Relaxed surfaces of GeIn2S4 (Imma)

Miller indices refer to the conventional cell with roughly a = 7.7 Å, b = 7.6 Å, c = 10.8 Å. A slab's termination, or an adsorbate's site, needn't be the most stable one. Unless it was free, the lattice is the bulk crystal's, which may come from another functional.

A (211) slab (8 Ge, 16 In and 32 S atoms), relaxed in r2SCAN+rVV10 with the first 23 atoms held:
56
Lattice="7.6702 0 0 3.8263 12.5771 0 0 0 26.8972" pbc="T T F"
S 2.132 3.872 11.278
S 5.773 3.899 11.265
S 4.017 10.135 11.291
S 7.805 10.151 11.46
In 0.272 0.033 11.702
In 4.012 2.215 12.166
In 5.925 8.503 12.166
Ge 9.761 8.503 12.166
In 7.753 4.396 12.629
S 4.046 6.855 12.871
S 7.834 6.872 13.04
S 2.252 0.53 13.067
S 5.893 0.557 13.053
Ge 7.901 11.338 13.831
S 4.141 3.226 14.621
S 6.082 9.541 14.609
S 9.723 9.568 14.595
S 7.929 3.243 14.79
In 4.222 5.702 15.032
Ge 2.214 1.595 15.496
In 6.049 1.595 15.496
In 7.963 7.883 15.496
In 4.033 10.065 15.96
Ge 3.814 12.373 7.494
In 7.862 7.052 7.738
S 5.57 10.688 7.814
S 7.853 4.313 7.905
S 9.779 10.752 7.997
S 3.979 4.602 8.231
Ge 5.942 3.11 8.783
In 2.021 3.003 8.956
In 3.9 9.145 9.017
In 7.587 11.326 9.27
S 7.85 1.072 9.496
S 9.883 7.348 9.635
S 3.806 1.201 9.656
S 5.728 7.385 9.744
Ge 3.961 5.806 10.264
S 2.092 6.062 16.243
S 8.008 12.542 16.209
S 4.121 12.495 16.428
S 6.16 6.249 16.542
Ge 7.982 4.304 17.409
S 6.18 2.722 17.917
S 8.133 8.907 17.879
S 1.969 2.642 17.993
S 4.115 9.122 18.195
In 4.041 3.782 18.38
In 2.32 7.214 18.491
In 8.061 11.435 18.488
Ge 6.218 7.231 18.884
In 4.131 11.696 18.922
S 8.063 5.63 19.36
S 4.093 5.818 19.66
S 6.232 11.934 19.982
S 9.767 12.113 20.05

A (011) slab (4 Ge, 8 In and 16 S atoms), relaxed in r2SCAN+rVV10 with the first 11 atoms held:
28
Lattice="7.6702 0 0 -3.5958 6.7751 0 0 0 25.8435" pbc="T T F"
S 5.877 1.078 11.705
S 0.272 4.449 11.728
S 1.995 1.242 11.752
S 3.913 4.431 11.752
In -1.777 5.681 12.491
Ge 2.09 3.356 13.352
In 5.958 1.03 14.214
S 0.268 2.28 14.953
S 3.909 2.262 14.977
S 2.186 5.469 14.953
S -1.696 5.633 15
In -1.692 5.63 7.211
Ge 5.711 1.178 7.432
S 7.466 0.123 8.724
S 3.972 0.198 8.815
S 5.761 3.174 8.815
S 2.08 3.362 8.928
Ge 3.856 2.294 10.199
In 0.105 2.26 10.253
In 2.128 5.623 10.253
In 2.024 1.068 16.517
In 4.08 4.486 16.517
Ge 0.291 4.438 16.585
In 5.837 1.102 17.582
S 2.073 3.366 17.778
S -1.635 3.507 17.939
S 0.21 6.576 17.939
S -3.384 6.647 17.974

A (121) slab (16 Ge, 32 In and 64 S atoms), relaxed in r2SCAN+rVV10 with the first 42 atoms held:
112
Lattice="13.3515 0 0 3.989 14.8126 0 0 0 27.3358" pbc="T T F"
S 8.827 7.195 11.332
S 10.822 14.601 11.332
In 9.976 2.682 11.684
In 11.971 10.088 11.684
In 5.678 2.075 12.043
Ge 6.676 5.779 12.043
Ge 13.351 5.779 12.043
In 7.673 9.482 12.043
Ge 8.67 13.185 12.043
Ge 15.346 13.185 12.043
In 1.381 1.469 12.403
In 3.375 8.875 12.403
S 4.524 4.363 12.755
S 6.519 11.769 12.755
S 10.179 0.577 12.932
S 3.656 0.673 12.875
S 11.2 4.475 12.944
S 12.173 7.983 12.932
S 5.651 8.08 12.875
S 13.195 11.881 12.944
In 10.014 6.742 13.668
In 12.008 14.148 13.668
S 6.833 1.602 14.391
S 7.854 5.5 14.404
S 8.827 9.008 14.391
S 9.848 12.907 14.404
S 14.377 5.404 14.461
S 16.371 12.81 14.461
S 13.508 1.714 14.581
S 15.503 9.121 14.581
In 3.3 4.608 14.933
In 5.295 12.014 14.933
Ge 4.681 0.298 15.292
Ge 11.357 0.298 15.292
In 12.354 4.002 15.292
Ge 6.676 7.705 15.292
Ge 13.351 7.705 15.292
In 14.349 11.408 15.292
In 8.057 3.395 15.652
In 10.051 10.801 15.652
S 11.2 6.289 16.004
S 13.195 13.695 16.004
In 12.662 10.245 7.134
S 7.729 1.618 7.728
S 0.917 1.355 7.847
S 8.768 5.149 7.778
S 10.188 8.949 7.791
S 3.054 8.802 7.938
S 11.185 12.406 7.965
S 4.283 12.414 8.096
S 2.046 5.286 8.206
Ge 9.298 11.039 8.62
Ge 15.629 11.089 8.646
Ge 13.438 3.994 8.694
Ge 8.741 3.224 8.809
In 16.671 14.606 8.895
In 9.995 6.896 9.104
In 12.065 14.397 9.117
In 14.521 7.532 9.18
In 2.803 0.825 9.276
In 4.927 8.137 9.322
S 10.809 2.587 9.413
S 14.451 13.694 9.544
S 5.607 5.867 9.605
S 12.36 6.146 9.603
S 7.598 13.395 9.617
S 4.575 2.455 9.658
S 13.409 9.732 9.743
S 6.655 9.813 9.662
In 3.447 4.673 10.271
In 5.516 12.06 10.293
S 1.139 3.512 10.997
S 7.758 3.489 10.971
S 3.222 10.924 11.003
S 9.716 10.87 11.099
S 4.283 14.378 11.255
S 2.313 6.928 11.357
S 6.357 13.961 15.979
S 4.387 6.512 16.081
S 12.306 10.019 16.236
S 3.542 2.565 16.339
S 5.448 9.965 16.333
S 10.275 2.588 16.365
In 3.155 8.829 17.042
In 1.234 1.404 17.064
S 8.613 11.158 17.592
S 12.426 0.21 17.731
S 13.457 3.622 17.678
S 14.424 7.495 17.719
S 15.367 11.077 17.674
S 9.662 14.744 17.732
S 7.571 7.196 17.792
S 7.224 3.49 17.923
In 3.743 12.753 18.014
In 1.878 5.252 18.06
In 9.956 6.492 18.219
In 7.501 13.358 18.156
In 12.027 13.993 18.232
In 5.351 6.283 18.441
Ge 9.292 2.853 18.527
Ge 4.595 2.083 18.642
Ge 6.392 9.801 18.69
Ge 12.724 9.85 18.716
S 2.635 0.791 19.13
S 4.387 8.476 19.24
S 10.837 8.484 19.371
S 5.617 12.088 19.398
S 3.764 4.722 19.488
S 11.834 11.94 19.545
S 9.264 0.928 19.558
S 10.304 4.459 19.608
In 9.36 10.645 20.201

A (101) slab (8 Ge, 16 In and 32 S atoms), relaxed in r2SCAN+rVV10 with the first 22 atoms held:
56
Lattice="7.6702 0 0 0.2305 13.1494 0 0 0 27.0817" pbc="T T F"
S 1.654 0.809 11.96
S 5.294 0.825 11.985
S 7.355 4.288 11.96
S 1.574 7.4 11.985
S 5.604 7.384 11.96
S 3.636 10.863 11.96
S 3.567 4.188 12.098
S 7.517 10.763 12.098
Ge 3.472 1.964 13.541
Ge 1.612 5.252 13.541
In 5.447 5.252 13.541
Ge 7.422 8.539 13.541
In 1.727 11.826 13.541
Ge 5.562 11.826 13.541
S 7.327 6.315 14.984
S 3.607 12.89 14.984
S 1.65 3.103 15.096
S 5.29 3.12 15.122
S 3.539 6.215 15.122
S 1.57 9.694 15.122
S 5.6 9.678 15.096
S 7.489 12.79 15.122
Ge 5.412 7.456 7.533
Ge 3.596 10.514 7.505
In 5.685 0.996 8.404
S 1.672 5.211 8.567
S 7.408 8.302 8.626
S 3.481 1.857 8.719
S 0.07 2.053 8.675
S 5.686 5.413 8.686
S 3.557 8.515 8.703
S 1.931 11.756 8.656
S 5.499 11.707 8.783
In 3.622 4.37 9.636
In 7.669 10.495 9.675
In 7.746 6.201 10.169
In 3.551 12.93 10.366
In 7.3 1.983 11.095
In 3.602 8.5 11.186
In 7.275 1.935 15.766
In 3.599 8.601 16.078
In 7.391 10.507 16.735
In 4.477 4.871 17.023
In 0.231 6.3 17.419
In 3.943 12.792 17.455
In 1.922 2.857 17.746
S 1.766 11.662 18.209
S 7.406 1.865 18.266
S 3.97 1.846 18.443
S 2.3 5.187 18.378
S 7.817 8.591 18.371
S 3.865 8.592 18.454
S 5.973 11.708 18.463
S 6.175 5.126 18.647
Ge 2.066 9.475 19.536
Ge 7.784 12.949 19.481

A (013) slab (16 Ge, 32 In and 64 S atoms), relaxed in r2SCAN+rVV10 with the first 44 atoms held:
112
Lattice="13.1514 0 0 4.7525 15.0805 0 0 0 27.2992" pbc="T T F"
In 13.125 2.08 11.305
Ge 7.738 5.851 11.305
In 14.314 5.851 11.305
In 15.502 9.621 11.305
Ge 10.114 13.391 11.305
In 16.69 13.391 11.305
In 4.436 2.747 11.571
In 6.812 10.287 11.571
S 2.092 3.485 12.086
S 3.297 7.25 12.05
S 4.468 11.025 12.086
S 5.673 14.79 12.05
S 8.767 3.576 12.201
S 9.885 7.124 12.201
S 11.143 11.116 12.201
S 12.262 14.665 12.201
Ge 10.992 4.825 12.925
Ge 13.368 12.365 12.925
S 12.099 2.526 13.65
S 13.217 6.074 13.65
S 14.475 10.066 13.65
S 15.593 13.615 13.65
S 5.536 2.4 13.801
S 6.741 6.165 13.764
S 7.912 9.94 13.801
S 9.117 13.705 13.764
In 4.397 6.903 14.279
In 6.774 14.444 14.279
In 6.483 0.029 14.545
In 7.671 3.799 14.545
Ge 14.246 3.799 14.545
In 8.859 7.57 14.545
In 10.047 11.34 14.545
Ge 16.623 11.34 14.545
In 10.944 0.696 14.811
In 13.32 8.236 14.811
S 8.601 1.434 15.326
S 9.805 5.199 15.29
S 10.977 8.974 15.326
S 12.181 12.739 15.29
S 2.124 1.525 15.441
S 3.243 5.073 15.441
S 4.5 9.065 15.441
S 5.619 12.614 15.441
S 12.991 10.266 7.14
S 14.324 14.078 7.108
S 4.662 2.69 7.164
S 5.827 6.401 7.283
S 6.847 10.246 7.29
S 8.257 14.017 7.288
Ge 11.372 0.035 7.895
Ge 13.878 8.397 7.954
In 5.401 0.405 8.254
In 6.598 4.17 8.298
In 8.813 11.713 8.314
In 11.543 5.974 8.449
In 7.639 7.88 8.365
In 13.442 12.26 8.434
S 7.599 1.789 8.643
In 2.762 3.277 8.569
S 9.825 9.298 8.65
In 4.919 10.834 8.651
S 2.153 5.597 8.846
S 3.112 9.192 8.844
S 0.946 1.718 8.861
S 8.797 5.575 8.905
S 11.089 13.066 8.894
S 4.446 13.245 8.863
Ge 4.325 6.799 9.393
Ge 6.807 14.579 9.411
S 10.953 0.628 10.382
S 13.286 8.286 10.415
S 4.203 0.606 10.472
S 5.447 4.655 10.493
S 12.244 4.456 10.575
S 6.479 8.122 10.569
S 14.578 11.971 10.628
S 7.822 12.225 10.551
In 8.587 1.452 10.919
In 10.858 9.012 10.913
Ge 4.533 2.722 16.416
Ge 6.771 10.293 16.359
S 9.055 11.59 16.945
S 12.127 0.268 16.961
S 5.613 0.432 16.951
S 6.729 3.966 16.974
S 7.923 7.942 16.975
S 14.518 7.905 16.963
S 15.815 11.59 16.962
In 6.141 6.315 17.103
In 8.535 13.939 17.134
In 13.532 12.313 17.254
S 13.404 4.068 17.55
In 1.421 1.832 17.827
In 2.498 5.217 17.828
Ge 8.104 1.612 17.902
Ge 10.417 9.145 17.871
In 10.525 4.972 18.006
In 3.618 9.241 17.975
In 4.801 12.957 17.975
S 5.625 10.652 18.635
S 12.263 10.651 18.562
S 13.473 14.393 18.578
S 3.471 3.043 18.707
S 4.318 6.804 18.673
S 6.759 14.571 18.69
Ge 10.814 0.136 18.805
Ge 13.499 8.774 18.79
S 10.142 2.206 19.126
S 11.737 7.484 19.095
S 15.221 9.164 20.025
S 16.745 13.898 20.032
